Relaxed surfaces of RhPd5Te4 (P1)

Miller indices refer to the conventional cell with roughly a = 4.7 Å, b = 4.7 Å, c = 19.0 Å, alpha = 91.2°, beta = 91.2°, gamma = 91.5°. A slab's termination, or an adsorbate's site, needn't be the most stable one. Unless it was free, the lattice is the bulk crystal's, which may come from another functional.

A (001) slab (10 Pd, 2 Rh and 8 Te atoms), relaxed in r2SCAN with the first 10 atoms held:
20
Lattice="4.7235 0 0 0.0905 4.7323 0 0 0 31.0231" pbc="T T F"
Te 0.94 3.773 11.941
Pd 3.303 2.521 12.037
Pd 0.941 1.397 13.201
Pd 2.11 3.739 14.362
Te 3.312 1.35 14.468
Te 0.831 3.908 16.72
Pd 3.205 2.654 16.814
Pd 0.846 1.537 17.975
Pd 2.01 3.884 19.127
Te 3.218 1.475 19.275
Te 1.18 3.641 7.111
Pd 3.544 2.523 7.417
Pd 1.123 1.272 8.412
Pd 2.216 3.624 9.628
Te 3.469 1.211 9.693
Rh 3.096 2.699 21.495
Te 0.693 3.909 21.473
Rh 0.788 1.532 22.661
Pd 2.067 3.916 23.719
Te 3.171 1.513 23.87

A (001) slab with H added as an adsorbate (1 H, 20 Pd, 4 Rh and 16 Te atoms), relaxed in r2SCAN with the first 30 atoms held:
41
Lattice="-4.633 4.7323 0 -4.8139 -4.7323 0 0 0 31.0231" pbc="T T F"
Te -8.357 -1.091 5.861
Te -3.634 -1.091 5.861
Pd -5.993 -2.209 6.167
Pd -5.903 2.523 6.167
Pd -3.691 -3.461 7.162
Pd -3.6 1.272 7.162
Pd -7.321 -1.109 8.378
Pd -2.598 -1.109 8.378
Te -5.978 1.211 8.443
Te -1.254 1.211 8.443
Te -3.874 -0.959 10.691
Te -3.783 3.773 10.691
Pd -6.235 -2.212 10.787
Pd -6.144 2.521 10.787
Pd -3.873 -3.336 11.951
Pd -3.783 1.397 11.951
Pd -7.427 -0.993 13.112
Pd -2.704 -0.993 13.112
Te -6.135 1.35 13.218
Te -1.412 1.35 13.218
Te -3.983 -0.824 15.47
Te -3.893 3.908 15.47
Pd -6.332 -2.079 15.564
Pd -6.242 2.654 15.564
Pd -3.968 -3.195 16.725
Pd -3.877 1.537 16.725
Pd -7.528 -0.848 17.877
Pd -2.804 -0.848 17.877
Te -6.229 1.475 18.025
Te -1.505 1.475 18.025
Rh -6.444 -2.023 20.247
Te -4.115 -0.834 20.189
Te -4.039 3.908 20.22
Rh -6.365 2.692 20.256
Rh -3.945 1.507 21.359
Rh -4.084 -3.117 21.572
Pd -7.515 -0.797 22.477
Pd -2.781 -0.813 22.518
Te -6.219 1.485 22.628
Te -1.65 1.522 22.661
H -4.071 -2.039 22.801
